Relaxed surfaces of CaSnF6 (P-31c)

Miller indices refer to the conventional cell with roughly a = 5.2 Å, c = 10.1 Å. A slab's termination, or an adsorbate's site, needn't be the most stable one. Unless it was free, the lattice is the bulk crystal's, which may come from another functional.

A (11-20) slab (8 Ca, 48 F and 8 Sn atoms), relaxed in r2SCAN+rVV10 with the first 28 atoms held:
64
Lattice="8.9575 0 0 0 10.1777 0 0 0 25.9558" pbc="T T F"
F 4.608 1.378 10.869
F 7.36 1.378 10.911
F 1.597 6.467 10.911
F 4.35 6.467 10.869
Ca 0 0 11.685
Sn 5.972 2.544 11.685
Ca 0 5.089 11.685
Sn 2.986 7.633 11.685
F 4.608 3.711 12.501
F 7.36 3.711 12.458
F 1.597 8.8 12.458
F 4.35 8.8 12.501
F 1.469 3.711 12.682
F 7.489 8.8 12.682
F 5.947 1.378 13.274
F 3.01 6.467 13.274
F 0.129 1.378 13.455
F 2.881 1.378 13.497
F 6.076 6.467 13.497
F 8.829 6.467 13.455
Ca 4.479 0 14.271
Sn 1.493 2.544 14.271
Ca 4.479 5.089 14.271
Sn 7.465 7.633 14.271
F 2.881 3.711 15.044
F 6.076 8.8 15.044
F 0.129 3.711 15.086
F 8.829 8.8 15.086
F 0.618 1.988 7.77
F 8.34 7.077 7.77
F 2.639 4.142 7.98
F 6.318 9.231 7.98
F 3.312 1.514 8.443
F 5.645 6.603 8.443
Sn 1.796 2.678 9.084
Sn 7.161 7.766 9.084
Ca 4.343 4.984 9.212
Ca 4.615 10.073 9.212
F 0.398 3.841 9.875
F 8.559 8.93 9.875
F 5.934 3.652 10.042
F 3.024 8.741 10.042
F 3.052 3.551 10.362
F 5.906 8.64 10.362
F 1.413 1.289 10.463
F 7.544 6.378 10.463
F 5.892 3.8 15.493
F 3.065 8.889 15.493
F 7.531 1.538 15.593
F 1.427 6.627 15.593
F 1.455 1.436 15.914
F 7.502 6.525 15.914
F 4.877 1.248 16.081
F 4.08 6.337 16.081
Ca 8.821 0.105 16.743
Ca 0.136 5.194 16.743
Sn 6.275 2.411 16.871
Sn 2.682 7.5 16.871
F 7.791 3.575 17.513
F 1.166 8.663 17.513
F 7.118 0.947 17.976
F 1.839 6.036 17.976
F 5.096 3.1 18.186
F 3.861 8.189 18.186

A (10-10) slab (6 Ca, 36 F and 6 Sn atoms), relaxed in r2SCAN+rVV10:
48
Lattice="5.1716 0 0 0 10.1777 0 0 0 29.7402" pbc="T T F"
F 4.799 2.048 7.134
F 1.16 4.292 8.412
F 1.77 1.422 8.801
Sn 0.178 2.616 8.853
F 3.739 3.698 9.141
F 4.446 1.092 9.848
Ca 2.363 4.868 10.31
Ca 2.496 0.097 10.367
F 0.85 8.657 10.419
F 4.156 6.42 10.467
F 0.852 3.198 10.647
F 1.453 6.353 11.727
F 3.542 8.791 11.657
Sn 5.077 7.568 11.792
F 3.283 3.678 12.016
F 1.866 1.194 12.155
F 4.342 6.44 13.226
F 0.664 8.761 13.168
F 4.223 1.418 13.426
Sn 2.585 2.517 13.437
F 0.965 3.624 13.462
F 1.826 1.344 14.832
F 3.394 3.712 14.78
Ca 0.005 5.08 14.841
F 3.356 8.816 14.85
Ca 0.005 10.169 14.842
F 1.79 6.445 14.904
F 4.219 6.536 16.221
Sn 2.597 7.642 16.245
F 0.959 8.739 16.257
F 4.521 1.397 16.518
F 0.842 3.719 16.455
F 3.316 8.965 17.527
F 1.902 6.481 17.667
Sn 0.11 2.592 17.891
F 1.646 1.369 18.026
F 3.734 3.807 17.957
F 4.334 6.965 19.036
F 1.033 3.741 19.215
F 4.338 1.504 19.265
Ca 2.692 10.064 19.316
Ca 2.824 5.293 19.374
F 0.741 9.07 19.835
F 1.45 6.466 20.541
Sn 5.009 7.546 20.83
F 3.418 8.741 20.883
F 4.029 5.869 21.271
F 0.389 8.112 22.549

A (10-11) slab (12 Ca, 72 F and 12 Sn atoms), relaxed in r2SCAN+rVV10 with the first 38 atoms held:
96
Lattice="10.3432 0 0 2.5858 11.1196 0 0 0 27.3831" pbc="T T F"
Ca 2.586 2.854 11.642
Ca 7.757 2.854 11.642
F 4.398 9.934 11.609
F 9.57 9.934 11.609
F 3.359 6.894 11.674
F 8.531 6.894 11.674
F 4.356 4.063 12.315
F 9.527 4.063 12.315
F 3.359 0.949 12.549
F 8.531 0.949 12.549
F 6.761 9.365 12.903
F 11.932 9.365 12.903
F 5.987 6.198 13.254
F 11.159 6.198 13.254
Sn 5.172 10.442 13.35
Sn 10.343 10.442 13.35
F 1.589 3.524 13.541
F 6.761 3.524 13.541
Ca 2.586 7.512 13.692
Ca 7.757 7.512 13.692
F 0.997 0.38 13.842
F 6.168 0.38 13.842
Sn 5.172 4.581 14.033
Sn 10.343 4.581 14.033
F 4.356 8.825 14.129
F 9.527 8.825 14.129
F 3.582 5.659 14.481
F 8.754 5.659 14.481
F 4.398 2.955 14.834
F 9.57 2.955 14.834
F 5.987 10.96 15.068
F 11.159 10.96 15.068
Ca 5.172 1.05 15.741
Ca 10.343 1.05 15.741
F 6.984 8.13 15.709
F 12.155 8.13 15.709
F 5.945 5.09 15.774
F 11.117 5.09 15.774
F 5.327 2.202 7.723
F 10.696 2.287 7.908
F 6.537 10.696 8.007
F 11.753 10.893 8.083
F 7.233 5.734 8.16
F 1.933 6.089 8.152
Ca 5.852 4.103 8.761
F 9.174 11.098 8.892
F 8.93 8.055 9.035
F 4.073 11.064 8.964
Sn 4.883 0.876 9.127
Sn 10.199 1.03 9.237
F 3.602 8.011 9.227
F 4.248 5.306 9.498
F 3.421 2.096 9.635
F 9.638 5.299 9.57
Ca 5.303 9.378 9.624
Ca 10.608 9.52 9.574
F 8.556 2.093 9.706
Sn 8.137 6.43 9.811
Sn 2.608 6.411 9.9
F 6.477 7.493 10.03
F 5.899 2.254 10.295
F 11.441 7.609 10.369
F 7.102 4.773 10.546
F 6.961 10.736 10.534
F 12.18 10.77 10.543
F 0.745 1.918 10.786
F 1.908 4.791 10.768
F 7.012 1.986 16.597
F 8.435 10.233 16.615
F 3.383 4.288 16.849
F 8.507 4.254 16.84
F 3.241 10.251 16.837
F 9.245 7.414 17.014
F 1.859 1.65 17.089
F 3.866 7.53 17.353
Sn 7.735 8.612 17.483
Sn 2.206 8.593 17.572
F 4.336 1.807 17.748
F 9.545 1.81 17.677
Ca 10.078 5.504 17.809
Ca 5.04 5.646 17.759
F 11.049 9.725 17.813
F 6.095 9.717 17.885
Sn 7.902 2.874 18.146
F 6.741 7.012 18.156
Sn 2.874 3.028 18.256
F 11.756 6.968 18.349
F 6.27 3.959 18.419
F 1.17 3.925 18.491
Ca 4.492 10.92 18.622
F 8.41 8.934 19.231
F 3.11 9.289 19.224
F 8.933 4.131 19.3
F 3.806 4.327 19.376
F 7.405 1.617 19.476
F 2.431 1.702 19.66

A (0001) slab (8 Ca, 48 F and 8 Sn atoms), relaxed in r2SCAN+rVV10 with the first 34 atoms held:
64
Lattice="5.1716 0 0 0 8.9575 0 0 0 35.3754" pbc="T T F"
Ca 0 0 12.599
Ca 2.586 4.479 12.599
F 4.398 1.597 13.977
F 1.589 3.01 13.977
F 4.356 4.35 13.977
F 1.812 6.076 13.977
F 4.175 7.489 13.977
F 1.77 8.829 13.977
Sn 0 2.986 15.143
Sn 2.586 7.465 15.143
F 0.773 1.597 16.31
F 3.582 3.01 16.31
F 0.816 4.35 16.31
F 3.359 6.076 16.31
F 0.997 7.489 16.31
F 3.401 8.829 16.31
Ca 0 0 17.688
Ca 2.586 4.479 17.688
F 1.77 0.129 19.066
F 4.175 1.469 19.066
F 1.812 2.881 19.066
F 4.356 4.608 19.066
F 1.589 5.947 19.066
F 4.398 7.36 19.066
Sn 2.586 1.493 20.232
Sn 0 5.972 20.232
F 3.401 0.129 21.398
F 0.997 1.469 21.398
F 3.359 2.881 21.398
F 0.816 4.608 21.398
F 3.582 5.947 21.398
F 0.773 7.36 21.398
Ca 0 0 22.777
Ca 2.586 4.479 22.777
F 2.311 0.601 8.418
F 4.624 1.653 8.708
F 1.307 6.287 8.905
F 4.058 7.065 8.895
Ca 0.461 8.634 9.111
F 1.79 3.251 9.247
F 4.234 4.142 9.171
Sn 2.993 1.884 9.787
Sn 4.983 5.695 10.005
F 3.917 0.315 10.729
F 1.413 1.027 10.858
F 0.508 7.342 11.087
F 3.456 5.931 11.244
F 0.707 4.644 11.408
F 3.526 2.797 11.453
F 4.231 1.682 23.923
F 1.879 8.792 23.967
F 4.301 7.505 24.132
F 2.078 6.094 24.289
F 1.172 3.452 24.517
F 3.84 4.164 24.646
Sn 2.774 7.741 25.371
Sn 4.764 2.594 25.588
F 0.796 1.228 26.129
F 3.523 0.337 26.204
Ca 2.125 4.802 26.265
F 3.699 6.372 26.48
F 1.279 7.149 26.47
F 3.133 2.826 26.668
F 0.275 3.878 26.958

A (10-10) slab (10 Ca, 60 F and 10 Sn atoms), relaxed in r2SCAN+rVV10 with the first 30 atoms held:
80
Lattice="5.1716 0 0 0 10.1777 0 0 0 38.6977" pbc="T T F"
F 1.77 6.467 14.999
F 3.401 8.8 14.999
F 4.175 6.467 16.339
F 0.997 8.8 16.339
Sn 2.586 7.633 16.363
F 4.398 1.378 16.467
F 0.773 3.711 16.467
F 1.812 6.467 17.751
F 3.359 8.8 17.751
F 1.589 1.378 17.88
Sn 0 2.544 17.856
F 3.582 3.711 17.88
F 4.356 1.378 19.22
F 0.816 3.711 19.22
Ca 2.586 0 19.349
Ca 2.586 5.089 19.349
F 4.356 6.467 19.478
F 0.816 8.8 19.478
F 1.589 6.467 20.817
Sn 0 7.633 20.842
F 3.582 8.8 20.817
F 1.812 1.378 20.946
F 3.359 3.711 20.946
F 4.398 6.467 22.23
F 0.773 8.8 22.23
Sn 2.586 2.544 22.335
F 4.175 1.378 22.359
F 0.997 3.711 22.359
F 1.77 1.378 23.699
F 3.401 3.711 23.699
F 4.785 2.05 7.145
F 1.143 4.293 8.422
F 1.748 1.42 8.82
Sn 0.159 2.619 8.865
F 3.722 3.706 9.146
F 4.424 1.097 9.86
Ca 2.345 4.868 10.323
Ca 2.479 0.105 10.393
F 0.839 8.657 10.445
F 4.127 6.432 10.495
F 0.83 3.204 10.659
F 3.535 8.809 11.694
F 1.426 6.344 11.75
Sn 5.06 7.571 11.817
F 3.272 3.672 12.017
F 1.841 1.206 12.173
F 0.668 8.753 13.192
F 4.32 6.462 13.263
F 4.2 1.41 13.442
Sn 2.574 2.528 13.452
F 0.96 3.65 13.478
F 1.804 1.364 14.844
F 3.381 3.735 14.78
Ca 5.161 5.097 14.871
Ca 0.021 10.168 14.858
Ca 5.151 0.01 23.839
Ca 0.011 5.081 23.826
F 1.791 6.443 23.918
F 3.369 8.813 23.853
F 4.212 6.528 25.22
Sn 2.599 7.65 25.246
F 0.973 8.769 25.256
F 0.848 3.715 25.435
F 4.5 1.425 25.504
F 3.332 8.972 26.526
F 1.899 6.507 26.681
Sn 0.105 2.606 26.88
F 3.74 3.834 26.946
F 1.63 1.369 27.005
F 4.338 6.971 28.039
F 1.038 3.746 28.203
F 4.326 1.521 28.252
Ca 2.686 10.072 28.304
Ca 2.821 5.308 28.375
F 0.743 9.079 28.839
F 1.445 6.47 29.553
Sn 5.007 7.557 29.833
F 3.418 8.756 29.876
F 4.023 5.883 30.276
F 0.379 8.126 31.554

A (11-20) slab (12 Ca, 72 F and 12 Sn atoms), relaxed in r2SCAN+rVV10 with the first 40 atoms held:
96
Lattice="8.9575 0 0 0 10.1777 0 0 0 31.1274" pbc="T T F"
F 4.608 3.711 12.501
F 4.35 8.8 12.501
F 1.469 3.711 12.682
F 7.489 8.8 12.682
F 5.947 1.378 13.274
F 3.01 6.467 13.274
F 0.129 1.378 13.455
F 2.881 1.378 13.497
F 6.076 6.467 13.497
F 8.829 6.467 13.455
Ca 4.479 0 14.271
Sn 1.493 2.544 14.271
Ca 4.479 5.089 14.271
Sn 7.465 7.633 14.271
F 2.881 3.711 15.044
F 6.076 8.8 15.044
F 0.129 3.711 15.086
F 8.829 8.8 15.086
F 5.947 3.711 15.267
F 3.01 8.8 15.267
F 1.469 1.378 15.86
F 7.489 6.467 15.86
F 4.608 1.378 16.041
F 4.35 6.467 16.041
F 7.36 1.378 16.083
F 1.597 6.467 16.083
Ca 0 0 16.857
Sn 5.972 2.544 16.857
Ca 0 5.089 16.857
Sn 2.986 7.633 16.857
F 7.36 3.711 17.63
F 1.597 8.8 17.63
F 4.608 3.711 17.672
F 4.35 8.8 17.672
F 1.469 3.711 17.853
F 7.489 8.8 17.853
F 5.947 1.378 18.446
F 3.01 6.467 18.446
F 0.129 1.378 18.627
F 8.829 6.467 18.627
F 0.633 1.944 7.72
F 8.325 7.033 7.72
F 2.629 4.114 7.949
F 6.328 9.203 7.949
F 3.337 1.484 8.425
F 5.62 6.573 8.425
Sn 1.803 2.637 9.04
Sn 7.155 7.726 9.04
Ca 4.307 4.964 9.195
Ca 4.65 10.052 9.195
F 0.408 3.804 9.833
F 8.55 8.893 9.833
F 5.846 3.566 9.991
F 3.112 8.655 9.991
F 3.053 3.483 10.337
F 5.904 8.571 10.337
F 1.411 1.244 10.407
F 7.546 6.333 10.407
F 7.301 1.364 10.849
F 1.657 6.453 10.849
F 4.631 1.237 10.936
F 4.326 6.326 10.936
Ca 8.936 0.012 11.611
Ca 0.021 5.101 11.611
Sn 5.933 2.523 11.676
Sn 3.025 7.612 11.676
F 7.348 3.717 12.335
F 1.61 8.806 12.335
F 2.869 1.372 18.792
F 6.089 6.461 18.792
Sn 1.454 2.566 19.452
Ca 4.457 5.076 19.517
Sn 7.504 7.655 19.452
Ca 4.5 10.165 19.517
F 0.152 3.851 20.191
F 8.805 8.94 20.191
F 2.822 3.724 20.278
F 6.135 8.813 20.278
F 5.89 3.845 20.72
F 3.068 8.933 20.72
F 7.532 1.606 20.79
F 1.426 6.695 20.79
F 1.367 1.523 21.136
F 7.591 6.612 21.136
F 4.887 1.285 21.294
F 4.071 6.374 21.294
Ca 8.786 0.125 21.933
Ca 0.172 5.214 21.933
Sn 6.281 2.452 22.088
Sn 2.676 7.541 22.088
F 7.816 3.605 22.702
F 1.142 8.693 22.702
F 7.108 0.975 23.178
F 1.849 6.064 23.178
F 5.112 3.145 23.407
F 3.846 8.234 23.407
